Relaxed point defects in MgZn3Se4 (I-42m)

Each is one defect in a periodic cell, named by the atoms that it adds and removes. Nearby atoms may have rearranged, and its site needn't be the most stable one. Unless it was free, the lattice is the bulk crystal's, which may come from another functional.

Li in place of one Mg atom (LiMg11Se48Zn36, charge -1), relaxed in r2SCAN:
96
Lattice="-8.6082 -8.6082 -5.733 8.6082 -8.6082 -5.733 5.7388 -5.7388 11.466" pbc="T T T"
Li 0.001 -17.215 -11.461
Zn -0.033 -14.377 -8.63
Se 1.395 -15.825 -7.21
Se -1.391 -12.868 -7.202
Se 4.347 -12.874 -7.201
Zn 5.765 -11.451 -5.766
Zn 0.005 -17.214 -5.75
Mg 2.867 -14.353 -5.742
Mg -2.869 -14.344 -5.738
Zn -0.002 -11.483 -5.735
Mg -2.883 -8.608 -5.732
Se 1.395 -18.604 -4.267
Se -1.386 -15.821 -4.265
Se 4.353 -15.822 -4.264
Se 1.397 -12.867 -4.26
Se 7.131 -12.861 -4.262
Se -1.392 -10.085 -4.262
Se 4.356 -10.084 -4.263
Se 7.161 -7.159 -4.291
Se -4.355 -7.129 -4.267
Se 1.397 -7.126 -4.268
Zn 2.883 -17.222 -2.863
Zn 0.006 -14.345 -2.862
Zn 5.755 -14.341 -2.87
Zn -2.875 -11.482 -2.862
Zn 2.882 -11.463 -2.874
Zn 8.644 -11.446 -2.894
Zn -5.767 -8.643 -2.903
Zn 0.002 -8.601 -2.872
Zn 5.77 -8.571 -2.895
Zn -2.878 -5.744 -2.876
Zn 2.869 -5.721 -2.858
Se 4.262 -18.7 -1.468
Se 1.483 -15.739 -1.467
Se 7.217 -15.742 -1.462
Se -1.475 -12.956 -1.463
Se 4.264 -12.956 -1.469
Se -4.261 -10 -1.467
Se 1.475 -9.998 -1.467
Se 7.217 -9.998 -1.473
Se -1.472 -7.211 -1.468
Se 4.261 -7.212 -1.471
Se 1.478 -4.253 -1.466
Zn 2.902 -20.113 0.036
Mg -0.004 -17.208 0.013
Mg 5.741 -17.233 0.003
Zn 8.621 -14.353 0.003
Zn -2.867 -14.345 0.02
Zn 2.876 -14.344 0.007
Mg 0 -11.476 0.008
Mg 5.747 -11.472 -0.007
Zn -2.866 -8.611 -0.006
Zn 2.874 -8.597 -0.006
Mg 0.001 -5.724 0.002
Zn 2.838 -2.842 0.035
Se 1.448 -1.449 1.441
Se 1.478 -18.689 1.468
Se 7.219 -18.705 1.468
Se -1.476 -15.735 1.48
Se 4.267 -15.742 1.473
Se 10.001 -15.741 1.477
Se 1.481 -12.955 1.471
Se 7.22 -12.954 1.469
Se -1.477 -9.996 1.469
Se 4.264 -9.994 1.467
Se 1.481 -7.212 1.47
Se 4.266 -4.265 1.469
Zn 2.856 -17.211 2.879
Zn 8.606 -17.233 2.86
Zn 11.512 -14.384 2.903
Zn -0.03 -14.31 2.905
Zn 5.745 -14.347 2.87
Zn -2.833 -11.506 2.899
Zn 2.869 -11.471 2.864
Zn 8.626 -11.481 2.873
Zn 0.005 -8.609 2.865
Zn 5.745 -8.601 2.867
Zn 2.878 -5.734 2.873
Se 1.384 -15.824 4.27
Se 7.137 -15.825 4.271
Se -1.422 -12.896 4.295
Se 4.348 -12.87 4.266
Se 10.097 -12.866 4.266
Se 1.399 -10.079 4.264
Se 7.137 -10.082 4.262
Se 4.352 -7.131 4.272
Se 1.393 -4.349 4.267
Mg 8.624 -14.344 5.733
Zn -0.027 -11.505 5.695
Zn 5.738 -11.469 5.733
Mg 2.87 -8.609 5.742
Mg 2.877 -2.877 5.737
Se 4.35 -10.086 7.206
Se 4.347 -4.346 7.211
Zn 5.705 -8.573 8.636
Se 4.291 -7.188 10.032

Ag in place of one Mg atom (AgMg5Se24Zn18, charge -1), loosely relaxed in r2SCAN:
48
Lattice="2.8694 -8.6082 -5.733 2.8694 8.6082 -5.733 8.6082 -2.8694 5.733" pbc="T T T"
Zn 5.76 -2.861 -8.616
Zn 8.611 -0.032 -8.601
Zn 5.711 2.867 -8.595
Se 7.151 -4.344 -7.199
Se 4.339 -1.402 -7.203
Se 10.104 -1.392 -7.189
Se 7.134 1.386 -7.209
Se 4.337 4.363 -7.198
Zn 5.744 -5.745 -5.756
Zn 5.748 -0.013 -5.753
Mg 2.867 -2.88 -5.73
Mg 8.628 -2.87 -5.733
Zn 11.495 -0.014 -5.703
Mg 8.6 2.863 -5.741
Zn 5.718 5.748 -5.712
Se 7.129 -7.135 -4.262
Se 4.348 -4.357 -4.265
Se 10.088 -4.355 -4.259
Se 7.133 -1.402 -4.265
Se 4.36 1.388 -4.292
Se 10.065 1.385 -4.277
Se 7.125 4.332 -4.281
Se 12.831 -1.357 -4.208
Se 4.386 7.099 -4.223
Zn 8.609 -5.747 -2.87
Zn 5.732 -2.879 -2.871
Zn 11.475 -2.844 -2.864
Zn 2.869 0.021 -2.87
Zn 8.599 0.008 -2.861
Zn 5.739 2.866 -2.876
Zn 11.441 2.872 -2.864
Zn 8.6 5.717 -2.864
Se 9.999 -7.223 -1.47
Se 7.215 -4.265 -1.468
Se 4.255 -1.488 -1.479
Se 1.533 1.521 -1.52
Se 7.188 1.459 -1.464
Se 9.952 4.226 -1.519
Se 9.975 -1.476 -1.45
Zn 8.599 -2.876 0.018
Mg 5.719 -0.021 0.006
Mg 11.473 0.012 -0.002
Zn 8.614 2.877 -0.034
Se 10.001 -4.271 1.47
Se 7.21 -1.477 1.475
Se 9.996 1.492 1.456
Zn 8.639 -0.003 2.869
Ag 8.61 -2.859 5.715

Ag in place of one Mg atom (AgMg5Se24Zn18, charge +1, atomic moments summing to 1.5 μB), loosely relaxed in r2SCAN:
48
Lattice="2.8694 -8.6082 -5.733 2.8694 8.6082 -5.733 8.6082 -2.8694 5.733" pbc="T T T"
Zn 5.711 -2.869 -8.613
Se 7.136 -4.332 -7.224
Se 4.347 -1.388 -7.205
Se 10.088 -1.385 -7.206
Se 7.119 1.391 -7.197
Se 4.336 4.345 -7.191
Zn 5.757 -5.707 -5.73
Mg 2.866 -2.866 -5.728
Mg 8.604 -2.858 -5.736
Zn 5.735 -0.004 -5.73
Se 7.136 -7.116 -4.269
Se 10.089 -4.354 -4.287
Se 4.349 -4.339 -4.261
Se 7.122 -1.393 -4.267
Se 10.085 1.383 -4.262
Se 7.118 4.339 -4.252
Se 12.85 -1.346 -4.244
Se 4.334 1.379 -4.246
Se 4.379 7.117 -4.238
Zn 5.748 -8.58 -2.867
Zn 2.88 -5.723 -2.86
Zn 8.611 -5.724 -2.879
Zn 5.746 -2.871 -2.87
Zn 11.48 -2.894 -2.885
Zn 2.869 -0.034 -2.859
Zn 8.606 -0.013 -2.878
Zn 5.737 2.854 -2.865
Zn 11.476 2.861 -2.867
Zn 8.598 5.739 -2.864
Se 10.002 -7.207 -1.477
Se 7.22 -4.26 -1.473
Se 4.263 -1.49 -1.458
Se 10.005 -1.491 -1.49
Se 7.203 1.446 -1.476
Se 1.527 1.516 -1.461
Se 9.957 4.211 -1.486
Zn 8.605 -8.589 -0.024
Mg 5.74 -5.736 -0.013
Zn 2.877 -2.88 -0.013
Zn 8.611 -2.875 -0.011
Mg 5.735 -0.014 0.014
Mg 11.471 -0.024 0
Zn 8.583 2.835 -0.017
Se 9.988 -4.259 1.476
Se 7.226 -1.495 1.477
Se 9.991 1.456 1.474
Zn 8.589 -0.014 2.875
Ag 8.597 -2.872 5.717

Ag in place of one Mg atom (AgMg5Se24Zn18, charge +3), loosely relaxed in r2SCAN:
48
Lattice="2.8694 -8.6082 -5.733 2.8694 8.6082 -5.733 8.6082 -2.8694 5.733" pbc="T T T"
Zn 5.704 -2.859 -8.618
Se 7.136 -4.308 -7.216
Se 4.361 -1.36 -7.212
Se 10.097 -1.362 -7.216
Se 7.116 1.401 -7.198
Se 4.356 4.338 -7.179
Ag 2.891 -8.58 -5.702
Zn 5.759 -5.664 -5.712
Mg 2.877 -2.837 -5.728
Mg 8.606 -2.831 -5.735
Zn 5.735 0.014 -5.723
Mg 2.877 2.831 -5.721
Se 7.143 -7.088 -4.265
Se 10.099 -4.343 -4.287
Se 7.121 -1.368 -4.256
Se 12.847 -1.328 -4.27
Se 4.392 7.111 -4.255
Se 4.357 -4.307 -4.243
Se 4.344 1.381 -4.202
Se 10.102 1.403 -4.229
Se 7.138 4.345 -4.209
Zn 5.752 -8.553 -2.886
Zn 2.893 -5.714 -2.879
Zn 8.613 -5.701 -2.88
Zn 5.772 -2.859 -2.862
Zn 11.483 -2.886 -2.894
Zn 8.611 -0.005 -2.874
Zn 2.882 -0.033 -2.824
Zn 5.742 2.865 -2.839
Se 10.006 -7.18 -1.47
Se 7.241 -4.242 -1.459
Se 10.015 -1.486 -1.49
Se 7.22 1.455 -1.458
Se 4.284 -1.487 -1.434
Se 1.534 1.534 -1.415
Se 9.997 4.225 -1.422
Zn 8.592 -8.549 -0.041
Mg 5.751 -5.728 -0.012
Zn 2.914 -2.904 -0.019
Zn 8.634 -2.876 0.001
Mg 5.755 -0.01 0.036
Zn 8.586 2.835 -0.006
Se 10.004 -4.239 1.512
Se 7.258 -1.498 1.507
Se 9.997 1.453 1.493
Zn 8.641 -5.744 2.888
Zn 5.758 -2.859 2.892
Zn 8.583 0.003 2.895

Ag in place of one Mg atom (AgMg5Se24Zn18, atomic moments summing to 0.7 μB), loosely relaxed in r2SCAN:
48
Lattice="2.8694 -8.6082 -5.733 2.8694 8.6082 -5.733 8.6082 -2.8694 5.733" pbc="T T T"
Zn 5.729 -2.873 -8.588
Zn 5.743 2.872 -8.583
Se 7.152 -4.35 -7.208
Se 4.337 -1.408 -7.186
Se 10.095 -1.409 -7.202
Se 7.134 1.39 -7.186
Se 4.328 4.35 -7.205
Zn 5.748 -5.746 -5.752
Ag 2.869 -8.604 -5.734
Mg 2.868 -2.89 -5.716
Mg 8.618 -2.88 -5.725
Zn 5.749 -0.022 -5.742
Zn 11.505 -0.038 -5.738
Mg 8.612 2.866 -5.73
Se 7.136 -7.138 -4.264
Se 4.355 -4.366 -4.261
Se 10.087 -4.368 -4.258
Se 7.128 -1.411 -4.26
Se 4.364 1.385 -4.29
Se 10.094 1.359 -4.273
Se 7.103 4.356 -4.28
Se 12.848 -1.391 -4.181
Se 4.367 7.114 -4.201
Zn 5.746 -8.598 -2.852
Zn 8.611 -5.756 -2.863
Zn 5.738 -2.891 -2.864
Zn 2.881 0.009 -2.891
Zn 8.603 -0.011 -2.871
Zn 5.741 2.857 -2.88
Zn 11.458 2.872 -2.876
Zn 11.457 -2.884 -2.841
Se 10.009 -7.236 -1.462
Se 7.22 -4.276 -1.465
Se 4.257 -1.485 -1.479
Se 9.982 -1.481 -1.455
Se 1.535 1.497 -1.505
Se 7.204 1.458 -1.477
Se 9.955 4.218 -1.507
Zn 8.605 -2.886 0.007
Zn 2.836 -2.849 -0.026
Mg 5.733 -0.018 -0.001
Mg 11.473 -0.003 0.002
Zn 8.608 2.858 -0.022
Se 10.001 -4.27 1.47
Se 7.222 -1.484 1.469
Se 10.001 1.479 1.468
Zn 5.74 -2.886 2.851
Zn 8.632 -0.014 2.866

Ag in place of one Mg atom (AgMg5Se24Zn18, charge +2, atomic moments summing to 0.7 μB), loosely relaxed in r2SCAN:
48
Lattice="2.8694 -8.6082 -5.733 2.8694 8.6082 -5.733 8.6082 -2.8694 5.733" pbc="T T T"
Zn 5.71 -2.869 -8.611
Se 7.129 -4.342 -7.222
Se 4.347 -1.385 -7.201
Se 10.088 -1.39 -7.209
Se 7.115 1.391 -7.19
Se 4.332 4.35 -7.187
Zn 5.751 -5.712 -5.731
Mg 2.866 -2.868 -5.729
Mg 8.599 -2.861 -5.739
Ag 14.332 -2.872 -5.723
Zn 5.735 -0.006 -5.73
Se 7.136 -7.114 -4.263
Se 10.094 -4.354 -4.285
Se 4.349 -4.342 -4.253
Se 7.119 -1.391 -4.262
Se 10.099 1.371 -4.264
Se 12.858 -1.349 -4.235
Se 4.332 1.373 -4.238
Se 7.109 4.347 -4.249
Se 4.372 7.126 -4.226
Zn 5.749 -8.572 -2.868
Zn 2.882 -5.72 -2.857
Zn 8.612 -5.721 -2.883
Zn 5.748 -2.87 -2.874
Zn 11.481 -2.895 -2.886
Zn 2.867 -0.039 -2.864
Zn 8.609 -0.015 -2.886
Zn 5.738 2.852 -2.871
Zn 11.476 2.86 -2.874
Se 10.005 -7.209 -1.48
Se 7.221 -4.258 -1.472
Se 4.26 -1.489 -1.454
Se 10.003 -1.492 -1.492
Se 1.512 1.504 -1.452
Se 7.214 1.453 -1.478
Se 9.968 4.224 -1.484
Zn 8.616 -8.598 -0.046
Mg 5.743 -5.736 -0.014
Zn 2.872 -2.873 -0.021
Zn 8.611 -2.874 -0.018
Mg 5.738 -0.008 0.006
Mg 11.47 -0.028 -0.001
Zn 8.591 2.841 -0.021
Se 9.981 -4.256 1.48
Se 7.227 -1.497 1.477
Se 9.991 1.46 1.479
Zn 5.73 -2.868 2.857
Zn 8.588 -0.014 2.864

Cu in place of one Mg atom (CuMg5Se24Zn18, charge -1), relaxed in r2SCAN:
48
Lattice="2.8694 -8.6082 -5.733 2.8694 8.6082 -5.733 8.6082 -2.8694 5.733" pbc="T T T"
Zn 5.762 -2.836 -8.65
Zn 8.569 -0.037 -8.646
Zn 5.701 2.832 -8.646
Se 7.112 -4.348 -7.209
Se 4.34 -1.394 -7.209
Se 10.08 -1.385 -7.209
Se 7.126 1.389 -7.209
Se 4.354 4.343 -7.208
Zn 5.694 -5.779 -5.775
Mg 8.609 -2.876 -5.745
Zn 5.731 0 -5.74
Zn 11.511 -0.034 -5.702
Mg 2.87 2.877 -5.733
Mg 8.598 2.863 -5.727
Zn 5.702 5.773 -5.702
Se 7.121 -7.13 -4.275
Se 4.345 -4.356 -4.272
Se 10.081 -4.355 -4.27
Se 12.931 -1.463 -4.337
Se 7.128 -1.396 -4.263
Se 4.339 1.386 -4.254
Se 10.094 1.395 -4.256
Se 7.132 4.358 -4.255
Se 4.275 7.192 -4.337
Zn 8.606 -5.751 -2.873
Zn 5.729 -2.881 -2.87
Zn 11.508 -2.841 -2.917
Zn 8.606 0.01 -2.865
Zn 5.736 2.879 -2.867
Zn 2.835 0.019 -2.823
Zn 11.452 2.908 -2.822
Zn 8.648 5.714 -2.822
Se 9.998 -7.226 -1.472
Se 7.214 -4.269 -1.466
Se 4.265 -1.483 -1.467
Se 10.005 -1.48 -1.478
Se 7.218 1.485 -1.463
Se 1.413 1.399 -1.406
Se 10.067 4.324 -1.401
Mg 11.473 -5.745 -0.002
Zn 8.612 -2.871 0
Mg 5.74 -0.004 0.007
Zn 8.652 2.902 -0.024
Se 10.002 -4.263 1.469
Se 7.222 -1.48 1.47
Se 9.992 1.467 1.475
Zn 8.647 -0.044 2.907
Cu 8.607 -2.872 5.725

Cu in place of one Mg atom (CuMg5Se24Zn18, charge +1, atomic moments summing to 1.5 μB), relaxed in r2SCAN:
48
Lattice="2.8694 -8.6082 -5.733 2.8694 8.6082 -5.733 8.6082 -2.8694 5.733" pbc="T T T"
Zn 5.713 -2.838 -8.647
Se 7.1 -4.328 -7.23
Se 4.344 -1.384 -7.204
Se 10.06 -1.383 -7.23
Se 7.112 1.391 -7.179
Se 4.354 4.323 -7.209
Zn 5.731 -5.728 -5.737
Mg 8.589 -2.866 -5.743
Zn 5.72 0 -5.709
Mg 2.872 2.846 -5.732
Se 12.951 -1.454 -4.359
Se 4.275 7.211 -4.357
Se 7.134 -7.121 -4.272
Se 10.086 -4.351 -4.287
Se 4.349 -4.338 -4.262
Se 7.121 -1.393 -4.259
Se 10.109 1.382 -4.256
Se 4.319 1.381 -4.217
Se 7.121 4.36 -4.235
Zn 5.698 -8.579 -2.902
Zn 2.887 -5.766 -2.9
Zn 8.608 -5.731 -2.878
Zn 5.744 -2.873 -2.865
Zn 11.504 -2.886 -2.914
Zn 8.615 -0.011 -2.88
Zn 5.73 2.873 -2.856
Zn 2.842 -0.014 -2.817
Zn 11.482 2.877 -2.844
Zn 8.629 5.737 -2.837
Se 10.001 -7.216 -1.474
Se 7.223 -4.262 -1.47
Se 4.269 -1.478 -1.451
Se 10.028 -1.492 -1.506
Se 7.232 1.476 -1.48
Se 10.054 4.294 -1.384
Se 1.417 1.421 -1.345
Zn 8.613 -8.623 -0.029
Mg 5.741 -5.734 0.003
Mg 11.471 -5.736 0.006
Zn 2.867 -2.868 -0.014
Zn 8.625 -2.873 -0.022
Mg 5.758 0.003 0.008
Zn 8.609 2.852 -0.004
Se 9.994 -4.249 1.485
Se 7.234 -1.499 1.473
Se 9.992 1.441 1.485
Zn 8.591 -0.037 2.894
Cu 8.588 -2.883 5.697

Cu in place of one Mg atom (CuMg5Se24Zn18, charge +3), relaxed in r2SCAN:
48
Lattice="2.8694 -8.6082 -5.733 2.8694 8.6082 -5.733 8.6082 -2.8694 5.733" pbc="T T T"
Zn 5.717 -2.846 -8.656
Se 7.114 -4.318 -7.251
Se 9.875 -1.337 -7.299
Se 4.367 -1.38 -7.231
Se 7.168 1.353 -7.146
Se 4.413 4.316 -7.13
Zn 5.78 -5.697 -5.759
Mg 8.539 -2.869 -5.724
Zn 5.691 0.005 -5.71
Mg 8.658 2.833 -5.636
Se 12.608 -2.01 -4.822
Se 4.28 7.142 -4.379
Se 7.109 -7.143 -4.303
Se 4.392 -4.295 -4.293
Se 9.848 -4.449 -4.172
Se 7.134 -1.336 -4.242
Se 10.179 1.286 -4.242
Se 4.372 1.417 -4.231
Se 7.172 4.387 -4.212
Zn 5.614 -8.548 -3.03
Zn 11.34 -3.075 -2.874
Zn 5.807 -2.84 -2.876
Zn 5.757 2.91 -2.862
Zn 8.48 -5.85 -2.755
Zn 2.944 0.007 -2.849
Zn 8.639 -0.032 -2.819
Zn 3.308 -5.435 -2.534
Se 4.331 -1.457 -1.459
Se 10.039 -1.532 -1.486
Se 7.316 1.563 -1.483
Se 10.011 -7.269 -1.433
Se 7.171 -4.279 -1.409
Se 1.547 1.47 -1.446
Se 9.722 4.85 -0.858
Zn 8.507 -8.68 -0.173
Cu 0.34 0.072 -0.082
Mg 11.488 -5.706 -0.041
Zn 8.598 -2.884 -0.023
Zn 2.953 -2.798 0.01
Mg 11.461 -0.049 0.011
Mg 5.826 0.054 -0.02
Zn 8.488 2.897 0.168
Se 10.043 -4.216 1.472
Se 7.257 -1.482 1.488
Se 9.99 1.467 1.469
Zn 9.048 -6.071 2.535
Zn 5.656 -2.689 2.864
Zn 8.609 0.004 2.857

Cu in place of one Mg atom (CuMg5Se24Zn18, atomic moments summing to 0.8 μB), relaxed in r2SCAN:
48
Lattice="2.8694 -8.6082 -5.733 2.8694 8.6082 -5.733 8.6082 -2.8694 5.733" pbc="T T T"
Zn 5.722 -2.84 -8.616
Zn 5.733 2.836 -8.625
Se 7.099 -4.346 -7.211
Se 4.334 -1.395 -7.181
Se 10.057 -1.398 -7.219
Se 7.118 1.395 -7.176
Se 4.339 4.334 -7.217
Zn 5.691 -5.762 -5.758
Mg 8.589 -2.88 -5.734
Zn 11.501 -0.052 -5.748
Zn 5.724 0 -5.715
Mg 8.605 2.874 -5.716
Se 7.121 -7.128 -4.276
Se 4.339 -4.352 -4.261
Se 10.073 -4.359 -4.269
Se 12.937 -1.488 -4.305
Se 7.121 -1.396 -4.254
Se 10.116 1.373 -4.259
Se 7.103 4.384 -4.26
Se 4.252 7.217 -4.309
Se 4.33 1.395 -4.244
Zn 5.699 -8.591 -2.888
Zn 8.602 -5.751 -2.871
Zn 5.733 -2.883 -2.864
Zn 11.49 -2.885 -2.888
Zn 8.606 0.004 -2.869
Zn 5.73 2.885 -2.864
Zn 2.841 0.012 -2.84
Zn 11.461 2.906 -2.839
Zn 8.633 5.732 -2.844
Se 9.998 -7.232 -1.466
Se 7.215 -4.271 -1.464
Se 4.259 -1.474 -1.465
Se 10.011 -1.48 -1.488
Se 7.224 1.494 -1.475
Se 1.412 1.41 -1.407
Se 10.05 4.321 -1.401
Mg 11.463 -5.747 0.012
Zn 8.615 -2.868 -0.015
Zn 2.817 -2.829 -0.018
Mg 5.745 0.008 -0.003
Mg 11.469 0.001 0.004
Zn 8.63 2.893 -0.014
Se 9.992 -4.254 1.471
Se 7.218 -1.484 1.46
Se 9.988 1.468 1.481
Zn 8.613 -0.034 2.882
Cu 8.607 -2.863 5.724

Cu in place of one Mg atom (CuMg5Se24Zn18, charge +2, atomic moments summing to 0.8 μB), relaxed in r2SCAN:
48
Lattice="2.8694 -8.6082 -5.733 2.8694 8.6082 -5.733 8.6082 -2.8694 5.733" pbc="T T T"
Zn 5.708 -2.838 -8.651
Se 7.093 -4.335 -7.231
Se 4.348 -1.376 -7.203
Se 10.061 -1.382 -7.23
Se 7.109 1.392 -7.177
Se 4.352 4.324 -7.202
Mg 8.583 -2.865 -5.752
Zn 5.724 -5.724 -5.741
Zn 5.721 0.006 -5.712
Mg 2.87 2.838 -5.732
Se 12.957 -1.452 -4.36
Se 7.13 -7.112 -4.266
Se 10.088 -4.352 -4.29
Se 4.35 -4.334 -4.254
Se 7.119 -1.387 -4.257
Se 10.115 1.371 -4.257
Se 4.267 7.217 -4.349
Se 4.316 1.373 -4.204
Se 7.117 4.361 -4.224
Zn 5.698 -8.572 -2.905
Zn 2.889 -5.761 -2.905
Zn 8.611 -5.724 -2.884
Zn 5.748 -2.866 -2.87
Zn 11.511 -2.888 -2.93
Zn 8.618 -0.014 -2.885
Zn 5.732 2.864 -2.857
Zn 11.482 2.866 -2.852
Zn 2.84 -0.023 -2.815
Zn 8.631 5.736 -2.84
Se 10.003 -7.213 -1.474
Se 7.224 -4.258 -1.468
Se 10.03 -1.499 -1.511
Se 7.237 1.473 -1.477
Se 4.264 -1.483 -1.438
Se 10.062 4.297 -1.375
Se 1.408 1.417 -1.335
Zn 8.617 -8.619 -0.047
Mg 5.742 -5.733 0
Mg 11.473 -5.73 0.001
Zn 2.865 -2.873 -0.012
Zn 8.631 -2.874 -0.027
Mg 5.758 0.005 0.009
Zn 8.612 2.852 -0.011
Se 9.987 -4.249 1.495
Se 7.24 -1.506 1.478
Se 9.987 1.442 1.489
Zn 8.59 -0.035 2.888
Cu 8.588 -2.881 5.703

As in place of one Se atom (AsMg6Se23Zn18, charge +3), relaxed in r2SCAN:
48
Lattice="2.8694 -8.6082 -5.733 2.8694 8.6082 -5.733 8.6082 -2.8694 5.733" pbc="T T T"
Zn 5.788 -2.958 -8.601
Se 4.317 -1.497 -7.261
Se 7.133 -4.444 -7.233
Se 10.066 -1.403 -7.116
Se 4.634 4.366 -7.095
As 6.151 2.454 -6.683
Mg 2.911 -3.022 -5.751
Zn 5.792 -5.825 -5.748
Mg 8.605 -2.998 -5.748
Zn 5.51 -0.578 -5.486
Se 4.876 1.631 -4.755
Se 12.646 -1.502 -4.414
Se 10.088 -4.429 -4.267
Se 9.941 1.375 -4.338
Se 7.176 -7.141 -4.243
Se 4.374 -4.489 -4.244
Se 7.176 -1.556 -4.186
Se 4.276 7.213 -4.21
Se 7.211 4.627 -4.06
Zn 2.703 -5.935 -3.287
Zn 6.085 -8.922 -3.143
Zn 11.396 -2.938 -2.856
Zn 8.66 -5.776 -2.825
Zn 5.739 -3.016 -2.797
Zn 8.588 -0.034 -2.828
Zn 5.928 2.988 -2.84
Zn 2.539 -0.382 -2.542
Se 10.036 -7.28 -1.499
Se 4.348 -1.466 -1.465
Se 10.022 -1.491 -1.476
Se 1.504 1.475 -1.509
Se 7.258 1.485 -1.49
Se 7.253 -4.322 -1.429
Se 10.083 4.211 -1.429
Zn 8.548 -8.505 -0.067
Mg 11.464 0.057 -0.102
Mg 11.483 -11.42 -0.025
Zn 8.616 -2.851 -0.02
Mg 5.818 0.041 0.003
Zn 8.636 2.827 0.015
Mg 5.665 -5.473 0.153
Zn 2.96 -2.688 0.157
Se 10.034 -4.337 1.391
Se 10.06 1.453 1.445
Se 7.265 -1.477 1.46
Zn 8.336 -5.577 2.56
Zn 8.646 -0.004 2.791
Zn 5.906 -2.747 3.035

As in place of one Se atom (AsMg6Se23Zn18, charge +2, atomic moments summing to 0.6 μB), loosely relaxed in r2SCAN:
48
Lattice="2.8694 -8.6082 -5.733 2.8694 8.6082 -5.733 8.6082 -2.8694 5.733" pbc="T T T"
Zn 5.764 -2.958 -8.636
Zn 5.515 2.865 -8.568
Se 4.288 -1.529 -7.274
Se 7.118 -4.429 -7.231
Se 4.301 4.533 -7.239
Se 10.069 -1.384 -7.104
As 6.516 1.808 -6.572
Zn 5.732 -5.788 -5.725
Mg 2.888 -2.998 -5.688
Mg 8.604 -2.984 -5.742
Zn 5.663 -0.503 -5.686
Mg 8.649 2.983 -5.523
Se 4.868 1.685 -4.763
Se 7.158 -7.128 -4.254
Se 10.086 -4.425 -4.27
Se 12.791 -1.41 -4.258
Se 4.303 7.168 -4.254
Se 4.321 -4.494 -4.19
Se 7.167 -1.53 -4.205
Se 10.097 1.385 -4.234
Se 7.182 4.577 -4.196
Zn 6.08 -8.929 -3.154
Zn 11.418 -2.912 -2.896
Zn 8.624 -0.015 -2.876
Zn 5.912 3.001 -2.861
Zn 8.654 -5.769 -2.812
Zn 5.72 -3.009 -2.846
Zn 2.545 -0.342 -2.606
Se 10.034 -7.27 -1.476
Se 4.317 -1.467 -1.498
Se 9.993 -1.51 -1.496
Se 1.488 1.482 -1.511
Se 7.259 1.493 -1.52
Se 7.214 -4.328 -1.441
Se 10.008 4.317 -1.448
Mg 11.462 0.062 -0.164
Mg 11.459 -11.399 0.011
Zn 8.616 -8.555 0.012
Zn 2.874 -2.795 0
Zn 8.563 -2.838 -0.041
Mg 5.783 0.058 -0.042
Zn 8.642 2.858 -0.019
Se 9.987 -4.274 1.365
Se 7.227 -1.436 1.436
Se 10.041 1.44 1.415
Zn 8.54 -5.639 2.816
Zn 8.626 0.01 2.795
Zn 5.823 -2.74 2.946

As in place of one Se atom (AsMg12Se47Zn36, charge -1), relaxed in r2SCAN:
96
Lattice="-8.6082 -8.6082 -5.733 8.6082 -8.6082 -5.733 5.7388 -5.7388 11.466" pbc="T T T"
Mg 0.004 -17.207 -11.428
Zn 0.07 -14.42 -8.524
As 1.41 -15.806 -7.161
Se -1.399 -12.859 -7.216
Se 4.369 -12.857 -7.198
Zn 0.051 -17.159 -5.788
Mg 2.866 -20.05 -5.736
Mg -2.84 -14.351 -5.733
Mg 2.864 -14.351 -5.739
Zn -0.003 -11.496 -5.74
Zn 5.75 -11.471 -5.737
Mg -2.875 -8.61 -5.728
Mg 2.866 -8.623 -5.731
Se 7.128 -12.871 -4.263
Se -1.389 -10.09 -4.263
Se 4.343 -10.093 -4.263
Se -4.341 -7.134 -4.277
Se 1.389 -7.14 -4.266
Se 7.115 -7.117 -4.265
Se 4.363 -15.822 -4.249
Se 1.394 -12.852 -4.247
Zn 2.871 -17.226 -2.89
Zn 0 -14.357 -2.887
Zn 5.745 -14.355 -2.861
Zn -2.869 -11.486 -2.862
Zn 2.865 -11.477 -2.857
Zn 8.598 -11.451 -2.874
Zn -0.003 -8.616 -2.861
Zn 5.754 -8.615 -2.874
Zn -2.885 -5.751 -2.871
Zn 2.875 -5.751 -2.87
Zn -5.82 -8.538 -2.801
Se 4.258 -18.695 -1.47
Se 1.477 -15.745 -1.475
Se 7.23 -15.736 -1.461
Se -1.472 -12.966 -1.466
Se 4.257 -12.961 -1.462
Se -4.252 -10.007 -1.49
Se 1.479 -9.993 -1.451
Se 7.197 -10.014 -1.46
Se -1.482 -7.222 -1.466
Se 4.269 -7.216 -1.467
Se 1.479 -4.274 -1.475
Mg 5.739 -17.216 -0.004
Zn -2.881 -14.334 0.006
Zn 2.857 -14.349 -0.004
Zn 8.625 -14.34 0.001
Mg -0.01 -11.476 0.003
Mg 5.734 -11.477 0.002
Zn -2.895 -8.617 -0.008
Zn 2.878 -8.597 0.008
Mg -0.01 -5.737 -0.003
Zn 2.865 -2.873 0.001
Se 7.204 -18.677 1.462
Se 4.253 -15.739 1.465
Se 10 -15.738 1.476
Se 1.467 -12.957 1.473
Se 7.213 -12.963 1.469
Se -1.482 -9.998 1.474
Se 4.256 -10.002 1.48
Se 9.98 -10.011 1.484
Se 1.474 -7.209 1.471
Se 7.2 -7.235 1.49
Se 4.267 -4.272 1.462
Se 1.489 -1.493 1.459
Zn 2.868 -17.225 2.871
Zn 8.61 -17.242 2.865
Zn 5.742 -14.361 2.865
Zn 11.483 -14.353 2.869
Zn -0.011 -14.343 2.883
Zn -2.869 -11.481 2.874
Zn 2.869 -11.486 2.872
Zn 8.614 -11.487 2.867
Zn 0.003 -8.612 2.867
Zn 5.73 -8.601 2.883
Zn 2.867 -5.727 2.868
Se 1.386 -15.824 4.262
Se 7.132 -15.835 4.261
Se -1.396 -12.864 4.278
Se 4.351 -12.877 4.265
Se 10.079 -12.885 4.268
Se 1.393 -10.088 4.265
Se 7.127 -10.092 4.271
Se 4.331 -7.124 4.281
Se 1.393 -4.33 4.264
Zn 5.735 -11.475 5.738
Zn 11.478 -11.49 5.729
Mg 2.859 -8.61 5.741
Mg 8.602 -8.603 5.731
Zn -0.005 -11.465 5.759
Se 4.344 -10.085 7.205
Se 10.078 -10.088 7.193
Se 7.124 -7.125 7.204
Se 4.335 -4.335 7.204
Zn 5.74 -8.612 8.604
Se 4.281 -7.204 10.004
